Relaxed point defects in Ge4Se9 (Pca21)

Each is one defect in a periodic cell, named by the atoms that it adds and removes. Nearby atoms may have rearranged, and its site needn't be the most stable one. Unless it was free, the lattice is the bulk crystal's, which may come from another functional.

One Ge vacancy (Ge31Se72, charge +2), relaxed in r2SCAN+rVV10:
103
Lattice="0 7.0306 -12.0865 0 -7.0306 -12.0865 -17.8403 0 0" pbc="T T T"
Se -12.713 0.41 -20.493
Se -3.814 -0.352 -20.439
Se -0.19 -2.312 -20.162
Se -6.983 1.15 -20.221
Se -9.075 2.266 -20.187
Se -15.936 -1.204 -20.137
Ge -11.964 -1.326 -19.074
Ge -2.976 1.339 -19.016
Ge -4.053 -2.181 -18.939
Ge -12.953 2.145 -18.886
Se -6.345 -2.419 -18.455
Se -9.732 -1.171 -18.327
Se -0.757 1.109 -18.277
Se -15.223 2.383 -18.302
Ge -6.337 2.26 -18.218
Ge -15.276 -2.31 -18.14
Ge -0.781 -1.273 -18.094
Ge -9.679 1.204 -18.132
Se -13.317 -1.428 -17.158
Se -4.366 1.538 -17.128
Se -2.714 -2.107 -16.997
Se -11.558 2.078 -16.983
Se -7.951 1.67 -16.573
Se -16.957 -1.849 -16.503
Se -14.624 -3.207 -14.477
Se -5.252 -0.32 -14.466
Se -5.806 -3.751 -14.443
Se -14.519 3.711 -14.445
Se -14.038 0.359 -14.349
Se -6.024 3.389 -14.308
Se -1.947 1.017 -14.247
Se -17.738 2.19 -14.164
Se -1.952 -5.773 -14.127
Se -17.777 -4.571 -14.112
Se -8.85 -2.336 -14.128
Se -10.969 -1.274 -14.083
Se -8.185 4.354 -14.064
Se -11.132 5.689 -13.935
Ge -13.506 5.637 -13.541
Ge -5.911 -5.667 -13.06
Ge -13.891 -4.85 -12.952
Ge -14.861 -1.375 -12.989
Ge -6.081 1.288 -12.953
Ge -4.975 -2.121 -12.917
Ge -13.82 2.144 -12.802
Ge -4.735 4.988 -12.849
Se -2.478 4.468 -12.741
Se -8.16 -6.068 -12.438
Se -11.615 -4.81 -12.372
Se -2.665 -2.289 -12.431
Se -17.099 -1.213 -12.285
Se -8.286 1.091 -12.214
Ge -2.613 2.107 -12.235
Se -17.128 -5.847 -12.117
Ge -2.657 -4.641 -12.129
Ge -11.564 -2.418 -12.083
Ge -8.257 -1.311 -12.058
Ge -17.138 1.156 -12.085
Se -11.568 2.237 -12.056
Ge -7.963 5.66 -12
Ge -11.35 4.596 -11.827
Se -13.457 5.518 -11.182
Se -4.614 -5.463 -11.1
Se -15.377 -4.628 -11.051
Se -4.626 1.527 -11.136
Se -6.299 -2.096 -10.969
Se -13.595 -1.756 -11.032
Se -15.272 2.054 -10.945
Se -5.984 5.037 -10.864
Se -0.89 -5.016 -10.518
Se -9.904 -1.89 -10.462
Se -1.041 1.6 -10.542
Se -9.566 5.074 -10.356
Se -3.756 -0.388 -8.458
Se -3.128 -3.829 -8.389
Se -12.642 0.378 -8.415
Se -3.156 3.269 -8.391
Se -12.169 3.813 -8.393
Se -12.108 -3.261 -8.314
Se -0.13 -2.283 -8.083
Se -15.869 -1.198 -8.071
Se -6.968 1.13 -8.13
Se -9.073 2.207 -8.093
Ge -11.917 -1.335 -6.956
Ge -2.982 1.336 -7.027
Ge -4.011 -2.161 -6.907
Ge -12.925 2.146 -6.859
Se -6.314 -2.397 -6.438
Se -0.756 1.156 -6.268
Se -15.204 2.344 -6.272
Se -9.702 -1.192 -6.17
Ge -6.337 2.232 -6.117
Ge -15.256 -2.267 -6.035
Ge -0.739 -1.217 -6.035
Ge -9.652 1.181 -6.017
Se -13.308 -1.356 -5.061
Se -4.338 1.466 -5.116
Se -2.668 -2.1 -4.967
Se -11.548 2.117 -4.942
Se -7.946 1.685 -4.458
Se -16.928 -1.752 -4.419
Se -4.953 -0.319 -2.358
Se -14.672 0.462 -2.293

One Ge vacancy (Ge31Se72, charge -2), loosely relaxed in r2SCAN+rVV10:
103
Lattice="0 7.0306 -12.0865 0 -7.0306 -12.0865 -17.8403 0 0" pbc="T T T"
Se -3.777 -0.369 -20.506
Se -12.747 0.374 -20.428
Se -6.986 1.207 -20.178
Se -0.13 -2.275 -20.122
Se -15.862 -1.195 -20.113
Se -9.095 2.296 -20.148
Ge -3.013 1.359 -19.086
Ge -11.959 -1.323 -18.979
Ge -4.017 -2.149 -18.95
Ge -12.963 2.167 -18.875
Se -6.299 -2.34 -18.374
Se -9.709 -1.143 -18.288
Se -0.781 1.181 -18.345
Se -15.245 2.376 -18.32
Ge -6.337 2.279 -18.155
Ge -15.261 -2.24 -18.053
Ge -0.743 -1.192 -18.085
Ge -9.674 1.231 -18.083
Se -4.346 1.483 -17.158
Se -2.665 -2.075 -17.013
Se -13.293 -1.408 -17.036
Se -11.579 2.075 -16.957
Se -16.931 -1.68 -16.457
Se -7.976 1.758 -16.515
Se -14.787 3.792 -14.723
Se -5.277 -0.449 -14.485
Se -5.778 -3.816 -14.431
Se -14.65 -3.287 -14.368
Se -17.489 2.421 -14.388
Se -5.647 3.194 -14.39
Se -1.827 1.347 -14.288
Se -1.96 -5.775 -14.223
Se -17.68 -4.716 -14.155
Se -8.908 -2.195 -14.057
Se -11.024 -1.126 -13.975
Se -8.805 4.646 -14.039
Se -10.974 5.563 -14.037
Se -14.026 0.582 -13.895
Ge -14.854 5.501 -13.204
Ge -5.963 -5.727 -13.05
Ge -5.831 1.298 -12.981
Ge -13.812 -4.945 -12.86
Ge -4.966 -2.184 -12.91
Ge -14.87 -1.416 -12.925
Ge -4.93 4.87 -12.873
Se -17.132 -1.05 -12.4
Se -17.107 5.819 -12.422
Se -8.171 -5.908 -12.272
Se -11.519 -4.687 -12.309
Se -2.68 -2.372 -12.333
Ge -16.794 1.359 -12.338
Se -2.649 4.754 -12.305
Ge -2.601 -4.758 -12.173
Se -8.078 1.246 -12.186
Ge -2.354 2.37 -12.242
Ge -17.104 -5.903 -12.145
Ge -11.581 -2.316 -11.978
Ge -8.24 -1.132 -12.022
Ge -11.547 4.425 -11.973
Ge -8.268 5.77 -12.01
Se -14.393 1.783 -11.9
Se -11.414 2.163 -11.856
Se -4.572 -5.594 -11.161
Se -4.262 1.365 -11.218
Se -13.617 5.347 -11.186
Se -15.236 -5.04 -10.972
Se -6.33 -2.113 -10.982
Se -13.633 -1.79 -10.939
Se -6.305 4.917 -10.947
Se -0.574 2.079 -10.692
Se -0.956 -5.326 -10.562
Se -9.903 -1.658 -10.409
Se -9.973 5.503 -10.429
Se -3.194 -3.76 -8.385
Se -3.833 -0.383 -8.443
Se -12.775 0.412 -8.411
Se -3.235 3.281 -8.431
Se -12.065 -3.28 -8.319
Se -12.137 3.812 -8.303
Se -7.004 1.284 -8.161
Se -0.137 -2.308 -8.081
Se -9.113 2.375 -8.116
Se -15.864 -1.225 -8.04
Ge -3.038 1.363 -7.056
Ge -11.973 -1.31 -6.987
Ge -4.029 -2.139 -6.854
Ge -12.976 2.162 -6.814
Se -9.698 -1.109 -6.354
Se -0.808 1.197 -6.352
Se -6.312 -2.373 -6.296
Se -15.235 2.407 -6.164
Ge -9.678 1.252 -6.08
Ge -6.352 2.305 -6.111
Ge -15.269 -2.271 -5.968
Ge -0.719 -1.179 -6.049
Se -4.369 1.489 -5.12
Se -13.225 -1.555 -5.018
Se -2.656 -2.032 -4.949
Se -11.581 2.052 -4.912
Se -8 1.769 -4.487
Se -16.935 -1.687 -4.392
Se -5.227 -0.425 -2.388
Se -14.046 0.356 -2.349

One Ge vacancy (Ge31Se72, charge -4), loosely relaxed in r2SCAN+rVV10:
103
Lattice="0 7.0306 -12.0865 0 -7.0306 -12.0865 -17.8403 0 0" pbc="T T T"
Se -13.036 0.023 -21.177
Se -3.792 -0.464 -20.548
Se -16.01 -1.366 -20.336
Se -7.031 1.303 -20.289
Ge -12.074 -1.378 -19.495
Ge -3.019 1.275 -19.143
Ge -12.953 1.78 -18.976
Ge -4.035 -2.187 -18.93
Se -9.834 -1.105 -18.703
Se -0.782 1.104 -18.43
Se -6.312 -2.39 -18.317
Ge -15.297 -2.292 -18.255
Ge -9.763 1.232 -18.16
Ge -6.371 2.199 -18.198
Se -15.229 2.276 -18.246
Ge -0.748 -1.266 -18.125
Se -13.263 -1.421 -17.44
Se -4.371 1.374 -17.223
Se -2.674 -2.095 -17.001
Se -11.552 2.137 -16.969
Se -16.87 -1.712 -16.56
Se -7.997 1.566 -16.597
Se -14.5 -3.27 -14.455
Se -5.311 -0.44 -14.512
Se -5.572 3.229 -14.481
Se -5.673 -3.812 -14.419
Se -13.829 0.358 -14.417
Se -1.728 1.451 -14.245
Se -8.972 4.97 -14.17
Se -1.887 -5.772 -14.113
Se -17.54 -4.893 -14.065
Se -8.806 -2.174 -14.093
Se -10.932 -1.081 -14.1
Se -17.201 2.647 -14.076
Se -14.847 3.964 -13.971
Ge -14.776 -1.356 -13.087
Ge -5.808 1.363 -13.073
Ge -5.876 -5.698 -13
Ge -13.713 -4.933 -12.891
Ge -4.929 -2.138 -12.912
Ge -13.765 2.24 -12.917
Ge -4.908 4.853 -12.868
Se -17.053 -1.035 -12.535
Se -11.495 2.636 -12.393
Se -11.419 -4.566 -12.31
Se -2.663 -2.276 -12.307
Se -8.03 1.264 -12.251
Se -2.617 4.78 -12.252
Se -8.078 -5.802 -12.19
Ge -2.402 2.375 -12.24
Ge -8.296 5.859 -12.156
Ge -2.484 -4.666 -12.1
Ge -11.528 -2.213 -12.073
Ge -8.201 -1.108 -12.058
Ge -16.93 1.332 -12.111
Ge -11.698 5.014 -12.032
Ge -17.018 -6.01 -11.949
Se -17.126 5.83 -11.826
Se -4.356 1.407 -11.236
Se -4.471 -5.545 -11.127
Se -13.54 -1.513 -11.081
Se -15.163 -4.775 -11.007
Se -6.311 -2.076 -10.99
Se -6.407 4.91 -11.037
Se -13.72 5.556 -10.951
Se -14.979 1.834 -10.891
Se -0.83 -4.943 -10.473
Se -9.893 -1.532 -10.464
Se -0.799 1.866 -10.543
Se -9.943 5.532 -10.496
Se -12.062 3.496 -8.45
Se -3.216 -3.794 -8.365
Se -3.775 -0.455 -8.373
Se -3.29 3.175 -8.368
Se -12.114 -3.391 -8.298
Se -12.787 0.196 -8.271
Se -9.156 -4.627 -8.091
Se -6.981 1.2 -8.089
Se -9.125 2.25 -8.086
Se -0.278 4.598 -8.06
Se -0.122 -2.329 -7.984
Se -15.828 -1.291 -7.968
Ge -3.031 1.288 -6.966
Ge -11.944 -1.533 -6.872
Ge -4.02 -2.216 -6.785
Ge -12.964 2.056 -6.802
Se -15.243 2.34 -6.253
Se -6.293 -2.428 -6.172
Se -9.681 -1.211 -6.225
Se -0.807 1.127 -6.203
Ge -6.368 2.252 -6.052
Ge -9.707 1.163 -6.022
Ge -15.224 -2.413 -5.926
Ge -0.705 -1.257 -5.937
Se -4.387 1.423 -5.055
Se -2.642 -2.132 -4.867
Se -13.248 -1.601 -4.917
Se -11.605 1.977 -4.871
Se -8.024 1.725 -4.437
Se -16.862 -1.669 -4.333
Se -5.23 -0.414 -2.355
Se -13.796 0.221 -2.121
Se -11.295 -0.818 -1.978

One Ge vacancy (Ge31Se72, charge +1, atomic moments summing to 0.7 μB), relaxed in r2SCAN+rVV10:
103
Lattice="0 7.0306 -12.0865 0 -7.0306 -12.0865 -17.8403 0 0" pbc="T T T"
Se -3.804 -0.402 -20.489
Se -12.702 0.414 -20.513
Se -15.933 -1.225 -20.177
Se -6.979 1.143 -20.203
Se -9.068 2.262 -20.182
Ge -11.955 -1.323 -19.091
Ge -2.995 1.306 -19.072
Ge -4.046 -2.194 -18.948
Ge -12.943 2.145 -18.904
Se -6.329 -2.414 -18.41
Se -9.728 -1.166 -18.326
Se -0.765 1.104 -18.343
Se -15.218 2.38 -18.328
Ge -15.277 -2.3 -18.161
Ge -6.331 2.245 -18.195
Ge -0.774 -1.27 -18.128
Ge -9.663 1.21 -18.119
Se -13.321 -1.41 -17.183
Se -4.341 1.493 -17.161
Se -2.691 -2.11 -17.016
Se -11.562 2.079 -16.992
Se -16.951 -1.817 -16.529
Se -7.965 1.724 -16.548
Se -14.632 -3.191 -14.518
Se -5.196 -0.398 -14.498
Se -5.752 -3.815 -14.424
Se -5.741 3.26 -14.399
Se -14.56 3.701 -14.431
Se -13.99 0.358 -14.347
Se -8.826 -2.35 -14.157
Se -1.926 1.146 -14.199
Se -1.989 -5.81 -14.099
Se -17.818 -4.603 -14.105
Se -10.945 -1.286 -14.142
Se -17.688 2.268 -14.12
Se -8.529 4.557 -14.015
Se -11.11 5.684 -13.945
Ge -13.542 5.649 -13.565
Ge -5.915 -5.714 -13.017
Ge -13.902 -4.843 -13
Ge -14.851 -1.374 -13.013
Ge -5.962 1.308 -13.049
Ge -4.966 -2.153 -12.919
Ge -4.824 4.852 -12.858
Ge -13.784 2.15 -12.802
Se -11.607 -4.826 -12.476
Se -2.664 -2.318 -12.378
Se -2.541 4.559 -12.38
Se -8.127 -5.968 -12.256
Se -17.086 -1.189 -12.307
Se -8.207 1.113 -12.344
Ge -2.592 2.177 -12.155
Se -17.115 -5.857 -12.12
Ge -2.662 -4.669 -12.097
Ge -11.542 -2.436 -12.147
Ge -8.235 -1.266 -12.109
Ge -17.105 1.184 -12.071
Se -11.533 2.271 -12.075
Ge -8.091 5.706 -12.033
Ge -11.377 4.64 -11.809
Se -13.511 5.535 -11.202
Se -4.603 -5.498 -11.066
Se -15.377 -4.559 -11.098
Se -13.58 -1.804 -11.066
Se -4.586 1.404 -11.149
Se -6.318 -2.109 -10.991
Se -15.21 2.023 -10.927
Se -6.13 4.957 -10.908
Se -0.869 -5.044 -10.507
Se -9.903 -1.865 -10.526
Se -0.983 1.611 -10.502
Se -9.677 5.246 -10.311
Se -3.133 -3.827 -8.397
Se -3.738 -0.412 -8.432
Se -12.662 0.377 -8.411
Se -3.177 3.231 -8.386
Se -12.178 3.801 -8.39
Se -12.096 -3.253 -8.323
Se -0.133 -2.281 -8.074
Se -15.869 -1.197 -8.073
Se -6.973 1.155 -8.108
Se -9.072 2.24 -8.084
Se -0.186 4.694 -8.098
Ge -11.915 -1.33 -6.958
Ge -2.996 1.32 -7
Ge -3.998 -2.184 -6.88
Ge -12.938 2.148 -6.852
Se -6.295 -2.41 -6.402
Se -15.216 2.351 -6.264
Se -9.701 -1.173 -6.177
Se -0.769 1.146 -6.229
Ge -6.34 2.238 -6.087
Ge -15.249 -2.272 -6.041
Ge -0.74 -1.226 -6.018
Ge -9.66 1.203 -6.015
Se -13.302 -1.369 -5.059
Se -4.351 1.437 -5.091
Se -2.651 -2.131 -4.942
Se -11.566 2.117 -4.934
Se -16.914 -1.761 -4.417
Se -7.969 1.707 -4.44
Se -5.006 -0.378 -2.315
Se -14.757 0.47 -2.302

One Ge vacancy (Ge31Se72, charge -1, atomic moments summing to 0.7 μB), loosely relaxed in r2SCAN+rVV10:
103
Lattice="0 7.0306 -12.0865 0 -7.0306 -12.0865 -17.8403 0 0" pbc="T T T"
Se -3.786 -0.389 -20.495
Se -12.755 0.357 -20.452
Se -6.978 1.218 -20.179
Se -9.088 2.298 -20.159
Se -0.133 -2.309 -20.102
Se -15.863 -1.231 -20.108
Ge -3.022 1.34 -19.075
Ge -11.951 -1.326 -18.998
Ge -4.008 -2.165 -18.933
Ge -12.965 2.154 -18.902
Se -6.293 -2.373 -18.379
Se -0.782 1.166 -18.362
Se -9.701 -1.145 -18.318
Se -15.237 2.374 -18.31
Ge -0.741 -1.199 -18.077
Ge -9.668 1.23 -18.1
Ge -6.336 2.279 -18.147
Ge -15.259 -2.255 -18.045
Se -4.353 1.472 -17.146
Se -2.664 -2.063 -16.991
Se -13.267 -1.45 -17.047
Se -11.583 2.069 -16.986
Se -16.919 -1.67 -16.451
Se -7.986 1.755 -16.517
Se -14.813 3.769 -14.568
Se -17.77 2.297 -14.468
Se -5.799 -3.8 -14.392
Se -14.685 -3.284 -14.35
Se -5.26 -0.433 -14.436
Se -5.743 3.209 -14.395
Se -13.997 0.455 -14.254
Se -1.961 -5.812 -14.171
Se -2.021 1.213 -14.238
Se -17.694 -4.729 -14.124
Se -10.938 -1.159 -14.05
Se -8.827 4.73 -14.114
Se -10.951 5.776 -14.087
Se -8.837 -2.25 -14.043
Ge -14.894 5.564 -13.098
Ge -5.978 -5.717 -13.017
Ge -14.917 -1.357 -12.987
Ge -5.86 1.321 -12.97
Ge -4.954 -2.179 -12.869
Ge -4.942 4.868 -12.9
Ge -13.823 -4.884 -12.808
Ge -16.754 1.494 -12.413
Se -14.005 1.946 -12.396
Se -11.394 2.225 -12.437
Se -2.657 4.725 -12.394
Se -2.662 -2.378 -12.341
Se -17.113 -0.949 -12.326
Se -17.117 5.871 -12.314
Se -8.192 -5.912 -12.235
Se -11.546 -4.615 -12.246
Se -8.084 1.202 -12.157
Ge -2.449 2.338 -12.207
Ge -17.122 -5.834 -12.075
Ge -2.617 -4.76 -12.141
Ge -11.538 4.53 -12.116
Ge -11.57 -2.231 -12.018
Ge -8.209 -1.172 -12.003
Ge -8.253 5.766 -12.044
Se -4.586 -5.591 -11.13
Se -4.387 1.435 -11.145
Se -13.646 5.128 -11.124
Se -13.604 -1.539 -11.035
Se -6.314 4.901 -10.97
Se -15.224 -5 -10.915
Se -6.305 -2.11 -10.931
Se -0.615 2.09 -10.747
Se -0.979 -5.296 -10.505
Se -9.957 5.312 -10.475
Se -9.902 -1.657 -10.417
Se -3.205 -3.771 -8.363
Se -3.792 -0.387 -8.403
Se -3.158 3.266 -8.385
Se -12.121 -3.264 -8.345
Se -12.766 0.408 -8.349
Se -12.134 3.777 -8.274
Se -6.984 1.236 -8.125
Se -9.09 2.323 -8.077
Se -0.143 -2.311 -8.047
Se -15.878 -1.222 -8.047
Ge -11.958 -1.34 -6.962
Ge -3.003 1.348 -7.003
Ge -4.017 -2.15 -6.825
Ge -12.969 2.155 -6.752
Se -6.3 -2.368 -6.259
Se -9.698 -1.148 -6.298
Se -0.776 1.161 -6.272
Ge -6.333 2.277 -6.085
Se -15.229 2.389 -6.118
Ge -15.256 -2.269 -5.998
Ge -0.73 -1.21 -6.007
Ge -9.663 1.22 -6.034
Se -4.347 1.485 -5.08
Se -13.238 -1.525 -5.004
Se -2.653 -2.07 -4.904
Se -11.553 2.054 -4.866
Se -7.975 1.732 -4.454
Se -16.9 -1.685 -4.391
Se -5.254 -0.401 -2.377
Se -13.991 0.347 -2.252

One Ge vacancy (Ge31Se72, charge -3, atomic moments summing to 0.6 μB), relaxed in r2SCAN+rVV10:
103
Lattice="0 7.0306 -12.0865 0 -7.0306 -12.0865 -17.8403 0 0" pbc="T T T"
Se -12.99 0.124 -21.048
Se -3.813 -0.513 -20.57
Se -15.968 -1.352 -20.306
Se -7.029 1.273 -20.318
Ge -12.053 -1.358 -19.435
Ge -3.032 1.241 -19.185
Ge -12.927 1.833 -18.958
Ge -4.043 -2.218 -18.929
Se -9.813 -1.112 -18.668
Se -0.785 1.082 -18.503
Se -6.309 -2.419 -18.296
Ge -15.267 -2.273 -18.221
Ge -0.746 -1.28 -18.169
Ge -9.728 1.23 -18.175
Ge -6.353 2.171 -18.232
Se -15.2 2.269 -18.212
Se -13.261 -1.364 -17.391
Se -4.37 1.314 -17.258
Se -2.652 -2.122 -17.023
Se -11.506 2.151 -16.978
Se -16.888 -1.689 -16.576
Se -7.96 1.551 -16.616
Se -14.462 -3.127 -14.457
Se -5.178 -0.469 -14.479
Se -5.553 3.164 -14.499
Se -5.656 -3.829 -14.424
Se -13.953 0.569 -14.375
Se -17.54 -4.775 -14.158
Se -1.778 1.354 -14.162
Se -9.009 5.005 -14.187
Se -8.82 -2.172 -14.107
Se -10.899 -1.029 -14.08
Se -17.453 2.566 -14.001
Se -15.044 4.182 -13.804
Ge -14.763 -1.231 -13.075
Ge -5.822 1.315 -13.069
Ge -5.874 -5.729 -13.03
Ge -13.676 -4.838 -12.944
Ge -4.874 -2.198 -12.888
Ge -4.94 4.807 -12.895
Ge -13.895 2.411 -12.81
Se -17.034 -1.044 -12.42
Se -11.593 2.734 -12.413
Se -11.417 -4.49 -12.267
Se -2.598 -2.389 -12.289
Se -8.049 1.232 -12.288
Se -16.993 5.774 -12.255
Se -8.051 -5.804 -12.168
Ge -2.457 -4.793 -12.177
Ge -2.496 2.318 -12.151
Se -2.673 4.714 -12.211
Ge -8.299 5.863 -12.156
Ge -16.91 -5.971 -12.144
Ge -8.173 -1.137 -12.062
Ge -11.5 -2.144 -12.042
Ge -17.006 1.311 -12.01
Ge -11.685 5.111 -12.024
Se -4.432 -5.654 -11.18
Se -4.45 1.376 -11.17
Se -15.167 -4.745 -11.079
Se -13.513 -1.409 -11.08
Se -6.425 4.836 -11.065
Se -6.28 -2.11 -10.986
Se -13.647 5.665 -10.9
Se -15.091 1.949 -10.792
Se -0.811 -5.303 -10.571
Se -0.907 1.784 -10.461
Se -9.918 5.561 -10.472
Se -9.844 -1.518 -10.435
Se -3.23 -3.839 -8.421
Se -3.785 -0.48 -8.388
Se -3.277 3.149 -8.357
Se -12.097 3.542 -8.419
Se -12.129 -3.345 -8.284
Se -12.784 0.233 -8.227
Se -9.126 -4.625 -8.103
Se -6.995 1.18 -8.081
Se -9.119 2.252 -8.057
Se -0.223 4.58 -8.09
Se -0.101 -2.376 -8.031
Se -15.823 -1.313 -7.983
Ge -3.027 1.25 -6.968
Ge -4.017 -2.259 -6.827
Ge -11.957 -1.506 -6.837
Ge -12.948 2.09 -6.757
Se -6.286 -2.46 -6.217
Se -9.698 -1.196 -6.177
Se -0.8 1.071 -6.227
Se -15.224 2.37 -6.188
Ge -0.71 -1.314 -5.986
Ge -9.7 1.176 -5.988
Ge -6.357 2.223 -6.047
Ge -15.229 -2.418 -5.932
Se -4.379 1.38 -5.055
Se -2.64 -2.201 -4.914
Se -13.275 -1.599 -4.89
Se -11.584 2.012 -4.832
Se -16.899 -1.729 -4.356
Se -7.999 1.713 -4.416
Se -5.234 -0.464 -2.376
Se -13.798 0.337 -2.169
Se -1.838 1.254 -2.159
Se -11.256 -0.749 -1.987

One Se vacancy (Ge32Se71, charge -4), loosely relaxed in r2SCAN+rVV10:
103
Lattice="0 7.0306 -12.0865 0 -7.0306 -12.0865 -17.8403 0 0" pbc="T T T"
Se -3.561 -0.45 -20.608
Se -12.763 0.366 -20.493
Se -7.107 1.317 -20.34
Se -0.037 -2.278 -20.164
Se -15.765 -1.193 -20.197
Ge -11.919 -1.396 -19.156
Ge -2.988 1.327 -19.163
Ge -3.907 -2.142 -18.976
Ge -13.008 2.131 -18.872
Se -9.642 -1.186 -18.541
Se -15.357 2.127 -18.494
Se -6.172 -2.243 -18.333
Se -0.783 1.186 -18.328
Ge -6.423 2.277 -18.297
Ge -9.748 1.169 -18.172
Ge -15.155 -2.259 -18.145
Ge -0.633 -1.196 -18.131
Se -4.45 1.373 -17.322
Se -13.151 -1.513 -17.156
Se -2.554 -2.072 -17.042
Se -11.613 1.911 -16.938
Se -8.011 1.714 -16.629
Se -16.799 -1.625 -16.529
Se -13.55 4.492 -16.21
Se -5.206 -0.382 -14.516
Se -5.686 3.238 -14.473
Se -5.719 -3.779 -14.446
Se -14.633 -3.283 -14.393
Se -14.081 0.42 -14.415
Se -1.876 1.31 -14.208
Se -8.81 4.788 -14.152
Se -1.914 -5.758 -14.11
Se -17.593 -4.767 -14.076
Se -8.886 -2.223 -14.121
Se -11.02 -1.162 -14.087
Se -10.946 5.834 -14.128
Se -17.584 2.287 -14.041
Ge -15.031 5.258 -13.369
Ge -5.907 -5.686 -13.052
Ge -5.942 1.347 -13.077
Ge -14.825 -1.322 -13.049
Ge -13.895 2.531 -13.046
Ge -13.824 -5.002 -12.926
Ge -4.962 -2.126 -12.921
Ge -4.919 4.856 -12.909
Se -8.189 1.224 -12.36
Se -2.627 4.679 -12.35
Se -8.131 -5.841 -12.309
Se -11.547 -4.655 -12.274
Se -2.694 -2.294 -12.309
Se -17.084 -1.199 -12.303
Se -11.542 2.389 -12.176
Ge -2.547 -4.683 -12.095
Ge -8.291 -1.154 -12.081
Ge -2.562 2.289 -12.146
Ge -11.602 4.736 -12.075
Ge -8.239 5.834 -12.099
Ge -17.059 -5.864 -11.988
Ge -11.607 -2.285 -12.049
Ge -17.015 1.159 -11.984
Se -17.145 5.896 -12.022
Se -13.646 5.514 -11.272
Se -4.553 1.435 -11.179
Se -4.551 -5.527 -11.137
Se -13.575 -1.492 -11.052
Se -15.156 -4.893 -10.959
Se -6.353 -2.036 -11.012
Se -6.315 4.938 -11.006
Se -15.135 1.96 -10.916
Se -0.888 -5.043 -10.458
Se -9.944 -1.623 -10.46
Se -0.97 1.714 -10.5
Se -9.93 5.5 -10.509
Se -3.179 -3.769 -8.414
Se -3.664 -0.41 -8.418
Se -3.134 3.197 -8.365
Se -12.106 3.71 -8.44
Se -12.791 0.227 -8.314
Se -6.943 1.434 -8.215
Se -9.103 2.437 -8.198
Se -9.265 -4.624 -8.089
Se -12.066 -3.164 -8.059
Se -17.811 -2.283 -7.878
Se -15.68 -1.27 -7.537
Ge -4.043 -2.183 -6.874
Ge -2.968 1.302 -6.948
Ge -12.949 2.063 -6.934
Se -9.439 -1.067 -6.64
Se -6.338 -2.36 -6.376
Ge -11.969 -1.253 -6.352
Se -15.211 2.407 -6.285
Ge -9.616 1.196 -6.194
Se -0.775 1.084 -6.105
Ge -6.341 2.397 -6.131
Ge -0.748 -1.31 -5.86
Ge -15.307 -2.656 -5.538
Se -4.402 1.497 -5.102
Se -11.551 1.936 -5.007
Se -2.764 -2.13 -4.901
Se -8.03 1.945 -4.554
Se -17.117 -1.92 -4.139
Se -5.186 -0.399 -2.385
Se -14.033 0.294 -2.4

One interstitial Ge atom (Ge33Se72, charge +2), loosely relaxed in r2SCAN+rVV10:
105
Lattice="0 7.0306 -12.0865 0 -7.0306 -12.0865 -17.8403 0 0" pbc="T T T"
Se -12.708 0.403 -20.555
Se -3.721 -0.412 -20.538
Se -0.201 -2.164 -20.222
Se -15.936 -1.027 -20.201
Se -6.954 1.215 -20.228
Se -9.049 2.305 -20.194
Ge -16.862 1.758 -20.033
Ge -11.897 -1.346 -19.155
Ge -3.067 1.367 -19.158
Ge -12.87 2.127 -18.95
Ge -4.014 -2.163 -18.942
Se -6.284 -2.387 -18.398
Se -9.671 -1.169 -18.416
Ge -15.234 -2.174 -18.158
Ge -9.622 1.197 -18.158
Se -0.794 1.186 -18.207
Ge -6.324 2.266 -18.187
Ge -0.734 -1.28 -18.077
Se -15.167 2.311 -18.075
Se -13.237 -1.399 -17.21
Se -4.317 1.461 -17.189
Se -2.664 -2.022 -16.982
Se -11.532 2.074 -17.024
Se -7.948 1.683 -16.557
Se -16.871 -1.672 -16.512
Se -5.723 -3.77 -14.423
Se -14.65 -3.257 -14.413
Se -5.118 -0.383 -14.423
Se -14.064 0.384 -14.443
Se -5.727 3.243 -14.428
Se -14.658 3.767 -14.392
Se -10.877 -1.224 -14.15
Se -8.774 4.727 -14.151
Se -10.875 5.819 -14.156
Se -17.718 -4.745 -14.102
Se -8.771 -2.304 -14.122
Se -1.961 1.187 -14.137
Se -17.7 2.283 -14.129
Ge -5.936 -5.693 -13.056
Ge -14.841 -1.343 -13.03
Ge -5.917 1.347 -13.02
Ge -14.828 5.685 -13.017
Ge -13.81 -4.867 -12.879
Ge -4.904 -2.165 -12.869
Ge -13.81 2.145 -12.868
Ge -4.895 4.868 -12.9
Se -8.17 -5.882 -12.336
Se -11.546 -4.658 -12.283
Se -2.618 -2.401 -12.3
Se -17.076 -1.161 -12.298
Se -8.154 1.159 -12.301
Se -11.529 2.363 -12.326
Se -2.608 4.656 -12.349
Se -17.063 5.854 -12.279
Ge -17.112 -5.84 -12.075
Ge -2.645 -4.777 -12.125
Ge -11.503 -2.27 -12.109
Ge -8.183 -1.214 -12.078
Ge -17.101 1.214 -12.078
Ge -2.592 2.279 -12.114
Ge -11.495 4.747 -12.123
Ge -8.179 5.808 -12.103
Se -4.62 -5.563 -11.114
Se -13.493 -1.461 -11.119
Se -4.581 1.513 -11.096
Se -13.485 5.537 -11.106
Se -15.227 -4.92 -10.964
Se -6.282 -2.091 -10.958
Se -15.196 2.076 -10.958
Se -6.275 4.937 -10.988
Se -0.999 -5.426 -10.494
Se -9.866 -1.71 -10.483
Se -0.941 1.727 -10.491
Se -9.85 5.297 -10.501
Se -3.811 -0.39 -8.46
Se -3.161 -3.745 -8.424
Se -12.192 -3.228 -8.374
Se -12.804 0.363 -8.375
Se -3.062 3.285 -8.358
Se -12.066 3.759 -8.425
Se -0.089 -2.502 -8.065
Se -15.808 -1.419 -8.112
Se -6.967 1.19 -8.12
Se -9.057 2.303 -8.113
Ge -11.935 -1.328 -6.97
Ge -2.997 1.311 -7.034
Ge -4.048 -2.142 -6.88
Ge -12.934 2.195 -6.867
Se -0.725 1.032 -6.422
Se -15.246 2.509 -6.442
Se -6.312 -2.384 -6.302
Se -9.706 -1.13 -6.258
Ge -9.66 1.253 -6.052
Ge -6.317 2.252 -6.092
Ge -15.236 -2.247 -5.967
Ge -0.745 -1.306 -6.026
Se -4.298 1.49 -5.091
Se -2.669 -2.131 -4.952
Se -13.222 -1.549 -4.999
Se -11.588 2.11 -4.936
Se -7.973 1.747 -4.461
Se -16.928 -1.761 -4.401
Se -5.13 -0.385 -2.373
Se -14.083 0.391 -2.347
Se -1.973 1.179 -2.051
